Relaxed structures from a DFT study of Y on Hf's site near the interface of monoclinic HfO2(001) on amorphous SiO2

They can include metastable forms and reference structures, such as a clean host or a free molecule. Learned potentials proposed many of the starting structures, and made any amorphous part.

A periodic cell (Hf49O178Si39Y, charge +2, net moment 1 μB), relaxed in r2SCAN:
267
Lattice="11.4649 0 0 0.1224 11.5557 0 0 0 26.6217" pbc="T T T"
O 0.527 4.082 0.026
O 10.466 1.814 0.078
O 5.971 4.084 0.147
O 1.239 6.719 0.077
O 3.004 8.69 0.114
O 7.963 8.859 0.133
O 3.466 11.335 0.092
O 2.755 2.273 0.528
O 0.657 9.25 0.462
O 9.606 5.281 0.589
O 7.398 0.199 0.683
O 6.044 6.446 0.734
Hf 5.628 11.301 0.71
Hf 10.063 9.007 0.955
Y 3.849 6.805 1.119
Hf 0.736 2.213 1.206
Hf 7.63 4.623 1.177
Hf 9.077 0.808 1.386
Hf 4.575 3.09 1.471
Hf 0.162 5.565 1.602
Hf 2.401 10.087 1.574
O 8.203 2.77 1.695
Hf 6.962 7.901 1.69
O 1.186 0.308 1.777
O 3.567 4.79 1.803
O 5.748 9.511 1.762
O 10.702 7.346 2.009
O 5.449 1.411 2.397
O 10.099 10.694 2.388
O 0.909 3.74 2.533
O 7.857 6.104 2.601
O 3.232 8.406 2.644
O 10.775 1.745 2.716
O 6.229 4.053 2.749
O 8.647 8.623 2.717
O 3.925 10.941 2.744
O 1.675 6.258 2.838
O 8.151 0.6 3.288
O 3.494 2.781 3.283
O 10.416 5.127 3.267
O 5.766 7.462 3.349
O 1.202 9.729 3.272
Hf 7.122 2.321 3.642
Hf 2.605 4.597 3.717
Hf 9.536 6.942 3.743
Hf 4.832 9.293 3.734
Hf 0.321 11.552 3.651
Hf 3.983 0.993 4.066
Hf 8.678 10.305 4.078
Hf 10.858 3.331 4.155
Hf 6.328 5.647 4.195
Hf 1.768 7.925 4.156
O 1.938 0.728 4.424
O 6.66 9.993 4.389
O 8.84 3.074 4.458
O 4.318 5.353 4.486
O 11.248 7.55 4.598
O 5.882 1.306 5.032
O 10.549 10.535 5.047
O 1.304 3.605 5.111
O 8.239 5.921 5.163
O 3.664 8.223 5.179
O 11.142 1.452 5.322
O 4.381 10.688 5.345
O 6.59 3.773 5.352
O 2.062 6.056 5.429
O 8.953 8.379 5.367
O 3.6 1.994 5.937
O 8.278 11.267 5.908
O 10.497 4.348 5.978
O 5.957 6.606 6.025
O 1.377 8.948 5.967
Hf 1.589 1.708 6.286
Hf 8.482 4.046 6.342
Hf 6.289 10.939 6.283
Hf 3.93 6.335 6.375
Hf 10.849 8.608 6.358
Hf 9.901 0.402 6.703
Hf 5.329 2.722 6.712
Hf 0.77 5.038 6.795
Hf 7.713 7.333 6.794
Hf 3.124 9.633 6.769
O 8.957 2.214 7.104
O 4.373 4.509 7.136
O 6.703 9.104 7.084
O 2.132 11.411 7.053
O 11.315 6.835 7.244
O 6.215 1.015 7.648
O 1.66 3.329 7.716
O 10.889 10.264 7.66
O 8.574 5.63 7.787
O 4.001 7.924 7.784
O 0.095 1.28 7.938
O 4.784 10.499 7.937
O 7.012 3.61 7.98
O 2.447 5.892 8.05
O 9.352 8.184 8.022
O 8.832 0.077 8.508
O 4.309 2.417 8.553
O 2.046 9.289 8.602
O 11.171 4.695 8.651
O 6.664 7.022 8.688
Hf 7.915 1.862 8.897
Hf 5.67 8.791 8.943
Hf 1.084 11.106 8.881
Hf 3.334 4.173 8.964
Hf 10.233 6.504 9.077
Hf 4.709 0.578 9.286
Hf 9.383 9.824 9.349
Hf 0.162 2.868 9.371
Hf 7.104 5.188 9.436
Hf 2.487 7.488 9.444
O 2.708 0.255 9.652
O 7.393 9.557 9.695
O 9.636 2.435 9.867
O 5.081 4.892 9.864
O 0.513 7.11 9.942
O 6.595 0.839 10.25
O 11.276 10.094 10.232
O 2.048 3.122 10.299
O 8.97 5.376 10.411
O 4.404 7.725 10.425
O 0.461 0.969 10.532
O 7.331 3.29 10.528
O 5.152 10.216 10.519
O 2.795 5.574 10.649
O 9.638 7.944 10.703
O 4.324 1.572 11.098
O 8.975 10.974 11.113
O 2.1 8.76 11.202
O 11.281 3.79 11.301
Hf 2.319 1.162 11.529
O 6.707 6.089 11.528
Hf 9.223 3.633 11.601
Hf 4.711 5.903 11.645
Hf 7.078 10.488 11.582
Hf 11.475 8.348 11.7
Hf 10.613 0.034 11.849
Hf 6.134 2.203 11.793
Hf 1.612 4.49 11.994
Hf 3.968 9.441 11.961
O 7.47 8.759 12.333
O 2.995 11.05 12.292
Hf 8.373 7.042 12.379
O 4.971 3.838 12.501
O 1.535 7.22 12.6
O 10.933 9.898 12.746
O 9.638 1.674 12.816
O 7.214 0.689 12.876
O 2.537 2.842 12.873
O 7.612 3.097 13.043
O 0.721 0.666 13.134
O 9.418 4.948 13.087
O 10.452 7.152 13.142
O 4.114 7.701 13.077
O 5.469 10.511 13.093
O 3.222 5.442 13.23
O 4.772 1.564 13.641
Si 4 3.05 13.576
O 0.587 5.082 13.556
Si 8.243 1.73 13.666
Si 2.774 6.947 13.651
Si 10.608 5.681 13.92
Si 5.055 0.025 14.286
O 8.066 6.945 14.346
O 1.595 9.847 14.28
Si 0.852 11.322 14.481
O 3.878 3.561 15.052
O 2.322 7.433 15.121
O 3.953 10.973 15.1
O 10.814 11.084 15.085
O 8.198 1.707 15.282
O 6.173 0.236 15.408
O 10.47 5.428 15.509
O 8.949 9.161 15.482
Si 1.587 8.827 15.558
O 1.582 0.47 15.685
Si 8.226 7.713 15.749
O 11.493 8.656 15.918
Si 10.333 9.809 15.988
Si 6.892 1.404 16.257
Si 2.917 11.141 16.325
O 5.98 2.747 16.409
O 6.777 7.904 16.41
Si 4.601 3.615 16.493
O 2.392 9.642 16.718
O 4.795 5.188 16.778
O 9.062 6.948 16.934
Si 10.284 5.902 17.055
O 3.522 3.006 17.514
O 10.188 10.319 17.494
O 3.455 0.356 17.563
O 0.182 6.615 17.553
O 4.575 7.745 17.64
O 7.207 0.821 17.724
Si 6.082 8.362 17.782
Si 4.211 6.184 17.927
O 6.306 9.951 17.868
O 2.633 6.005 18.109
O 10.02 4.743 18.197
Si 3.083 1.721 18.374
O 1.504 1.71 18.672
Si 7.027 11.115 18.735
Si 1.222 6.403 18.765
Si 10.053 10.6 19.068
O 6.651 7.748 19.187
O 4.976 5.714 19.271
O 10.736 0.394 19.42
O 8.46 10.708 19.389
O 1.375 7.761 19.608
O 3.977 1.776 19.701
Si 10.709 4.423 19.668
O 0.65 5.229 19.719
Si 0.373 1.498 19.819
O 11.011 2.87 19.939
O 10.755 9.399 19.907
O 5.945 11.427 19.891
Si 6.141 6.491 20.066
O 7.382 5.515 20.341
O 1.813 10.182 20.437
Si 0.746 8.953 20.472
Si 4.807 0.824 20.7
O 9.791 4.885 20.927
O 1.165 1.059 21.188
O 5.466 6.877 21.508
O 3.66 0.037 21.566
O 5.801 1.745 21.566
Si 8.326 5.035 21.557
Si 2.177 11.296 21.57
O 5.184 4.245 21.993
O 0.589 8.5 22.029
O 7.725 3.619 22.135
Si 6.22 3.054 22.378
Si 5.011 5.75 22.572
O 8.284 6.17 22.745
O 1.686 10.673 23.012
O 3.511 5.908 23.118
Si 0.789 9.347 23.386
O 6.042 2.594 23.936
O 5.947 5.849 23.895
Si 7.372 6.564 24.034
O 10.812 9.728 24
O 10.148 0.638 24.295
O 1.594 4.687 24.252
O 7.13 8.127 24.318
O 11.204 2.941 24.396
Si 3.083 5.18 24.494
O 1.48 8.446 24.546
O 8.296 10.384 24.499
O 3.555 1.465 24.623
O 10.626 5.449 24.765
Si 9.831 10.713 24.792
Si 4.791 2.518 24.924
O 4.03 3.947 24.93
Si 0.265 4.323 25.037
Si 11.076 1.568 25.182
Si 7.292 9.403 25.309
O 8.092 5.932 25.365
O 1.119 1.053 25.667
O 3.174 6.253 25.716
O 5.945 10.182 25.71
Si 9.64 6.16 25.813
Si 2.745 1.084 25.972
O 10.106 7.665 26.034
Si 1.564 8.238 26.132
O 5.243 1.914 26.398
O 9.993 10.747 26.419

A periodic cell (Hf49O178Si39Y, charge +3), relaxed in r2SCAN:
267
Lattice="11.4649 0 0 0.1224 11.5557 0 0 0 26.6217" pbc="T T T"
O 0.534 4.079 0.043
O 10.479 1.827 0.075
O 1.129 6.735 0.126
O 2.929 8.679 0.128
O 7.953 8.864 0.136
O 3.463 11.316 0.092
O 6.009 3.959 0.154
O 2.768 2.259 0.526
O 0.607 9.286 0.468
O 9.597 5.283 0.597
O 7.393 0.21 0.678
Hf 5.611 11.283 0.707
O 6.054 6.406 0.766
Y 3.82 6.785 1.047
Hf 10.04 9.017 0.964
Hf 0.745 2.225 1.207
Hf 7.592 4.627 1.153
Hf 9.094 0.815 1.38
Hf 4.584 3.094 1.454
Hf 0.162 5.591 1.587
Hf 2.382 10.079 1.576
O 8.2 2.756 1.697
Hf 6.957 7.891 1.699
O 1.182 0.31 1.785
O 3.555 4.777 1.799
O 5.735 9.495 1.758
O 10.662 7.362 2.021
O 5.452 1.407 2.386
O 10.099 10.696 2.394
O 0.91 3.741 2.543
O 7.854 6.106 2.611
O 3.229 8.405 2.65
O 10.767 1.749 2.71
O 6.228 4.054 2.749
O 8.62 8.639 2.722
O 3.925 10.943 2.737
O 1.668 6.261 2.854
O 8.151 0.599 3.285
O 3.514 2.784 3.299
O 10.418 5.138 3.29
O 1.201 9.728 3.295
O 5.791 7.476 3.379
Hf 7.116 2.315 3.633
Hf 0.317 11.553 3.647
Hf 2.606 4.595 3.707
Hf 9.529 6.939 3.74
Hf 4.821 9.287 3.729
Hf 3.98 0.989 4.059
Hf 10.858 3.338 4.142
Hf 8.671 10.308 4.079
Hf 6.331 5.644 4.186
Hf 1.768 7.916 4.16
O 1.936 0.733 4.426
O 6.65 10.012 4.387
O 8.836 3.076 4.451
O 4.318 5.366 4.479
O 11.244 7.562 4.603
O 5.876 1.299 5.031
O 1.305 3.594 5.118
O 10.547 10.529 5.057
O 8.234 5.916 5.174
O 3.664 8.215 5.19
O 11.137 1.448 5.317
O 6.584 3.765 5.349
O 2.058 6.045 5.436
O 8.941 8.377 5.371
O 4.365 10.675 5.352
O 8.275 11.266 5.915
O 3.6 1.964 5.964
O 10.495 4.338 5.988
O 5.959 6.589 6.04
O 1.385 8.91 6.019
Hf 1.587 1.698 6.279
Hf 8.478 4.048 6.327
Hf 6.283 10.94 6.27
Hf 3.936 6.332 6.36
Hf 10.845 8.605 6.354
Hf 9.903 0.405 6.692
Hf 5.33 2.718 6.701
Hf 0.766 5.027 6.781
Hf 7.711 7.333 6.787
Hf 3.13 9.624 6.778
O 2.097 11.375 7.044
O 8.954 2.216 7.099
O 4.348 4.495 7.125
O 6.688 9.099 7.08
O 11.307 6.823 7.248
O 6.216 1.014 7.649
O 1.663 3.327 7.721
O 10.893 10.265 7.672
O 8.574 5.634 7.792
O 3.999 7.91 7.796
O 0.092 1.283 7.935
O 4.78 10.502 7.94
O 7.01 3.619 7.972
O 9.354 8.188 8.021
O 2.439 5.893 8.054
O 8.839 0.091 8.504
O 4.352 2.437 8.583
O 11.183 4.697 8.671
O 6.665 7.031 8.707
O 2.101 9.298 8.732
Hf 7.913 1.872 8.884
Hf 3.326 4.151 8.947
Hf 5.672 8.796 8.934
Hf 1.087 11.1 8.88
Hf 10.232 6.498 9.061
Hf 4.716 0.577 9.276
Hf 9.386 9.843 9.32
Hf 0.159 2.854 9.363
Hf 7.107 5.187 9.417
Hf 2.478 7.432 9.424
O 2.703 0.342 9.584
O 7.401 9.588 9.669
O 9.631 2.44 9.872
O 5.063 4.918 9.852
O 0.493 7.158 9.962
O 6.604 0.851 10.254
O 2.055 3.086 10.298
O 11.28 10.076 10.251
O 8.965 5.376 10.404
O 0.457 0.958 10.526
O 7.319 3.303 10.525
O 4.367 7.753 10.46
O 5.178 10.225 10.511
O 2.758 5.56 10.651
O 9.576 7.957 10.706
O 4.331 1.514 11.133
O 8.988 10.989 11.098
O 11.285 3.749 11.321
Hf 2.324 1.131 11.506
O 6.691 6.074 11.538
O 2.087 8.467 11.538
Hf 9.218 3.648 11.597
Hf 4.707 5.884 11.629
Hf 7.101 10.521 11.551
Hf 11.325 8.39 11.697
Hf 6.138 2.21 11.792
Hf 10.607 0.076 11.861
Hf 1.615 4.428 11.98
Hf 4.088 9.434 12.006
O 2.877 10.886 12.075
O 7.384 8.76 12.305
Hf 8.315 7.054 12.392
O 4.942 3.834 12.491
O 1.64 7.435 12.5
O 9.643 1.688 12.837
O 10.875 9.935 12.766
O 7.219 0.703 12.88
O 2.533 2.808 12.887
O 7.616 3.112 13.038
O 0.751 0.657 13.132
O 9.447 4.975 13.069
O 4.169 7.696 13.139
O 5.462 10.553 13.091
O 3.186 5.466 13.201
O 10.412 7.221 13.161
O 0.627 5.283 13.442
Si 3.995 3.039 13.586
O 4.785 1.573 13.661
Si 8.241 1.747 13.679
Si 2.829 6.959 13.683
Si 10.619 5.735 13.9
Si 5.068 0.046 14.315
O 8.035 6.948 14.342
O 1.575 9.855 14.28
Si 0.843 11.333 14.495
O 3.868 3.584 15.047
O 2.258 7.428 15.098
O 3.933 10.99 15.07
O 10.803 11.106 15.092
O 8.188 1.723 15.292
O 6.182 0.231 15.434
O 10.534 5.438 15.48
O 8.945 9.161 15.46
Si 1.564 8.844 15.565
O 1.577 0.472 15.699
Si 8.228 7.713 15.749
O 11.478 8.682 15.936
Si 10.31 9.83 15.994
Si 6.891 1.416 16.281
Si 2.921 11.147 16.326
O 5.965 2.751 16.401
O 6.786 7.9 16.415
Si 4.592 3.627 16.496
O 2.409 9.639 16.705
O 4.789 5.202 16.765
O 9.087 6.933 16.898
Si 10.32 5.901 17.038
O 3.482 0.363 17.547
O 3.517 3.01 17.513
O 0.207 6.624 17.543
O 10.14 10.334 17.495
O 4.59 7.756 17.644
O 7.202 0.837 17.746
Si 6.099 8.368 17.789
Si 4.228 6.194 17.932
O 6.331 9.956 17.859
O 2.651 6.023 18.114
O 10.051 4.739 18.171
Si 3.097 1.718 18.378
O 1.52 1.679 18.675
Si 7.027 11.118 18.75
Si 1.236 6.41 18.769
Si 10.044 10.604 19.077
O 6.68 7.749 19.184
O 5.012 5.708 19.254
O 10.742 0.389 19.418
O 8.456 10.721 19.414
O 1.371 7.762 19.622
O 3.995 1.773 19.7
Si 10.73 4.417 19.651
O 0.67 5.222 19.703
Si 0.382 1.488 19.822
O 11.028 2.864 19.919
O 10.751 9.394 19.895
O 5.927 11.401 19.892
Si 6.175 6.485 20.056
O 7.414 5.506 20.328
Si 0.736 8.952 20.482
O 1.807 10.179 20.45
Si 4.808 0.813 20.708
O 9.816 4.881 20.911
O 1.161 1.053 21.199
Si 8.353 5.021 21.547
O 5.497 6.866 21.492
O 3.655 0.04 21.576
O 5.825 1.718 21.566
Si 2.173 11.29 21.584
O 5.231 4.224 21.955
O 0.558 8.509 22.04
O 7.761 3.598 22.121
Si 6.256 3.034 22.361
Si 5.031 5.725 22.537
O 8.305 6.15 22.743
O 1.687 10.663 23.028
O 3.526 5.852 23.056
Si 0.772 9.347 23.401
O 6.069 2.58 23.926
O 5.958 5.826 23.87
Si 7.378 6.542 24.021
O 10.8 9.759 24.015
O 10.135 0.673 24.304
O 1.639 4.756 24.311
O 7.144 8.109 24.317
O 11.263 2.964 24.396
Si 3.154 5.221 24.5
O 8.283 10.392 24.496
O 3.579 1.438 24.624
O 1.424 8.426 24.567
O 10.638 5.454 24.78
Si 9.814 10.745 24.791
Si 4.814 2.505 24.904
O 4.039 3.916 24.92
Si 0.304 4.351 25.053
Si 11.091 1.591 25.176
Si 7.29 9.392 25.297
O 8.086 5.911 25.364
O 1.126 1.047 25.662
O 3.371 6.283 25.663
O 5.944 10.169 25.712
Si 9.632 6.149 25.817
Si 2.748 1.07 25.97
O 10.056 7.675 26.029
Si 1.483 8.213 26.156
O 5.23 1.842 26.375
O 9.949 10.777 26.427

A periodic cell (Hf49O178Si39Y, net moment 1 μB), relaxed in r2SCAN:
267
Lattice="11.4649 0 0 0.1224 11.5557 0 0 0 26.6217" pbc="T T T"
O 0.544 4.085 0.02
O 10.469 1.824 0.1
O 1.198 6.729 0.065
O 2.958 8.715 0.079
O 7.998 8.909 0.132
O 3.444 11.339 0.073
O 6.118 4.102 0.3
O 2.76 2.298 0.525
O 9.652 5.27 0.544
O 5.796 6.952 0.495
O 0.63 9.266 0.469
O 7.436 0.251 0.619
Hf 5.658 11.383 0.691
Hf 10.041 9.013 0.969
Y 3.772 6.836 1.092
Hf 0.762 2.221 1.212
Hf 7.718 4.501 1.227
Hf 9.1 0.789 1.404
Hf 4.707 3.148 1.419
Hf 0.154 5.56 1.594
Hf 6.887 7.967 1.649
Hf 2.401 10.11 1.555
O 1.182 0.317 1.773
O 8.297 2.699 1.802
O 3.617 4.797 1.808
O 5.829 9.68 1.859
O 10.693 7.337 1.991
O 5.489 1.423 2.384
O 10.12 10.693 2.388
O 0.914 3.755 2.533
O 7.778 6.151 2.503
O 3.234 8.447 2.628
O 10.803 1.744 2.739
O 8.669 8.641 2.727
O 6.294 4.019 2.827
O 1.683 6.264 2.817
O 3.879 10.975 2.761
O 10.363 5.107 3.225
O 8.136 0.55 3.29
O 3.533 2.801 3.273
O 5.734 7.48 3.336
O 1.19 9.734 3.255
Hf 0.206 0 3.657
Hf 7.145 2.29 3.689
Hf 2.638 4.594 3.689
Hf 9.515 6.95 3.714
Hf 4.835 9.335 3.73
Hf 3.983 1.026 4.054
Hf 1.766 7.936 4.132
Hf 8.678 10.287 4.093
Hf 10.867 3.338 4.16
Hf 6.322 5.674 4.173
O 1.938 0.752 4.424
O 8.86 3.036 4.505
O 4.328 5.349 4.502
O 6.669 9.959 4.452
O 11.233 7.544 4.575
O 5.879 1.3 5.047
O 10.546 10.543 5.047
O 1.311 3.616 5.104
O 8.229 5.922 5.122
O 3.655 8.232 5.168
O 11.148 1.46 5.34
O 4.386 10.704 5.345
O 6.605 3.774 5.391
O 2.067 6.072 5.42
O 8.958 8.375 5.38
O 3.602 2.019 5.933
O 1.365 8.977 5.917
O 8.28 11.285 5.92
O 10.502 4.378 5.962
O 5.96 6.631 6.015
Hf 1.595 1.722 6.291
Hf 6.287 10.942 6.296
Hf 8.487 4.045 6.351
Hf 3.928 6.346 6.377
Hf 10.856 8.608 6.35
Hf 9.904 0.404 6.711
Hf 5.325 2.736 6.726
Hf 3.115 9.637 6.748
Hf 0.783 5.051 6.786
Hf 7.71 7.337 6.792
O 8.973 2.224 7.132
O 6.732 9.118 7.115
O 2.147 11.432 7.05
O 4.388 4.531 7.154
O 11.325 6.846 7.24
O 10.884 10.267 7.646
O 6.216 1.029 7.662
O 1.662 3.341 7.716
O 8.579 5.642 7.773
O 4.01 7.944 7.775
O 4.787 10.506 7.935
O 0.104 1.279 7.951
O 7.024 3.613 8.002
O 2.451 5.906 8.047
O 9.358 8.181 8.04
O 8.826 0.068 8.52
O 2.006 9.282 8.508
O 4.292 2.424 8.555
O 11.159 4.695 8.626
O 6.662 7.017 8.678
Hf 7.917 1.861 8.91
Hf 5.672 8.796 8.948
Hf 1.094 11.101 8.88
Hf 3.33 4.201 8.983
Hf 10.239 6.503 9.075
Hf 4.71 0.585 9.29
Hf 0.168 2.883 9.375
Hf 7.105 5.194 9.441
Hf 9.384 9.82 9.361
Hf 2.5 7.543 9.46
O 2.713 0.238 9.675
O 7.398 9.517 9.738
O 9.642 2.428 9.873
O 5.101 4.881 9.873
O 0.534 7.091 9.928
O 11.263 10.114 10.207
O 6.597 0.828 10.258
O 2.03 3.164 10.31
O 8.97 5.369 10.405
O 4.435 7.723 10.401
O 0.465 0.98 10.545
O 7.338 3.282 10.542
O 5.141 10.222 10.518
O 2.834 5.591 10.645
O 9.692 7.908 10.736
O 4.324 1.603 11.082
O 2.115 8.837 11.111
O 8.972 10.95 11.139
O 11.259 3.858 11.267
Hf 2.317 1.2 11.534
O 6.72 6.11 11.528
Hf 9.22 3.618 11.597
Hf 4.714 5.912 11.64
Hf 7.064 10.451 11.61
Hf 0.117 8.246 11.714
Hf 6.136 2.186 11.8
Hf 10.755 11.529 11.833
Hf 3.857 9.46 11.907
Hf 1.558 4.583 12.042
Hf 8.417 7.023 12.386
O 7.534 8.754 12.384
O 3.033 11.138 12.367
O 5.011 3.844 12.496
O 1.465 6.874 12.575
O 11.008 9.831 12.716
O 9.645 1.649 12.8
O 7.215 0.66 12.886
O 2.542 2.881 12.854
O 4.008 7.715 13.019
O 0.706 0.662 13.14
O 7.612 3.066 13.056
O 9.357 4.933 13.098
O 5.465 10.496 13.095
O 10.488 7.069 13.183
O 3.29 5.393 13.282
O 4.777 1.583 13.622
Si 4 3.089 13.55
Si 2.715 6.884 13.6
Si 8.256 1.698 13.652
O 0.481 4.778 13.67
Si 10.591 5.581 13.948
Si 5.035 0.032 14.252
O 1.601 9.829 14.269
O 8.073 6.934 14.368
Si 0.842 11.301 14.463
O 10.792 11.055 15.044
O 3.888 3.523 15.058
O 2.283 7.405 15.077
O 3.938 11.006 15.1
O 8.21 1.671 15.277
O 6.144 0.239 15.399
O 10.399 5.394 15.549
Si 1.589 8.801 15.538
O 8.936 9.157 15.522
O 1.538 0.424 15.709
Si 8.223 7.699 15.762
O 11.497 8.658 15.933
Si 10.333 9.805 15.983
Si 6.894 1.387 16.236
Si 2.901 11.117 16.318
O 6.005 2.744 16.423
O 6.767 7.88 16.421
Si 4.613 3.59 16.485
O 2.414 9.601 16.699
O 4.792 5.166 16.782
O 9.051 6.96 16.977
Si 10.257 5.894 17.076
O 3.538 2.978 17.514
O 10.213 10.359 17.481
O 3.418 0.323 17.58
O 0.172 6.593 17.557
O 7.207 0.796 17.708
O 4.566 7.72 17.653
Si 6.073 8.338 17.788
Si 4.205 6.157 17.928
O 6.297 9.927 17.879
O 2.626 5.981 18.116
O 10 4.746 18.236
Si 3.076 1.703 18.371
O 1.496 1.728 18.676
Si 7.026 11.101 18.723
Si 1.216 6.396 18.765
Si 10.06 10.61 19.055
O 6.639 7.724 19.197
O 4.97 5.683 19.271
O 10.73 0.405 19.439
O 8.464 10.696 19.375
O 1.38 7.764 19.594
O 3.968 1.755 19.701
Si 10.702 4.429 19.696
O 0.643 5.239 19.739
Si 0.375 1.506 19.829
O 10.766 9.403 19.883
O 5.952 11.419 19.887
O 11.014 2.876 19.966
Si 6.128 6.465 20.073
O 7.372 5.491 20.347
O 1.822 10.186 20.426
Si 0.753 8.957 20.459
Si 4.815 0.817 20.697
O 9.786 4.888 20.954
O 1.18 1.059 21.187
O 5.816 1.748 21.543
O 5.443 6.859 21.503
O 3.672 0.025 21.567
Si 8.316 5.038 21.578
Si 2.186 11.292 21.571
O 5.195 4.235 22.002
O 0.584 8.504 22.011
O 7.729 3.617 22.159
Si 6.224 3.041 22.392
Si 5.013 5.738 22.589
O 8.27 6.196 22.732
O 1.684 10.665 23
O 3.511 5.862 23.127
Si 0.762 9.353 23.375
O 6.029 2.553 23.932
O 5.959 5.863 23.893
O 10.777 9.755 23.945
Si 7.376 6.596 24.044
O 1.631 4.577 24.245
O 10.145 0.654 24.302
O 7.14 8.161 24.302
O 11.143 2.959 24.411
Si 3.094 5.139 24.516
O 1.426 8.449 24.538
O 8.285 10.412 24.497
O 3.494 1.508 24.579
O 10.683 5.49 24.742
Si 9.822 10.728 24.793
Si 4.781 2.484 24.932
O 4.099 3.96 24.99
Si 0.274 4.321 25.036
Si 11.065 1.582 25.204
O 8.127 5.967 25.341
Si 7.29 9.423 25.321
O 1.114 1.082 25.668
O 3.108 6.256 25.687
O 5.944 10.196 25.719
Si 9.671 6.181 25.794
Si 2.753 1.112 25.974
O 10.12 7.69 26.015
Si 1.512 8.254 26.131
O 5.178 1.813 26.37
O 10.016 10.749 26.408
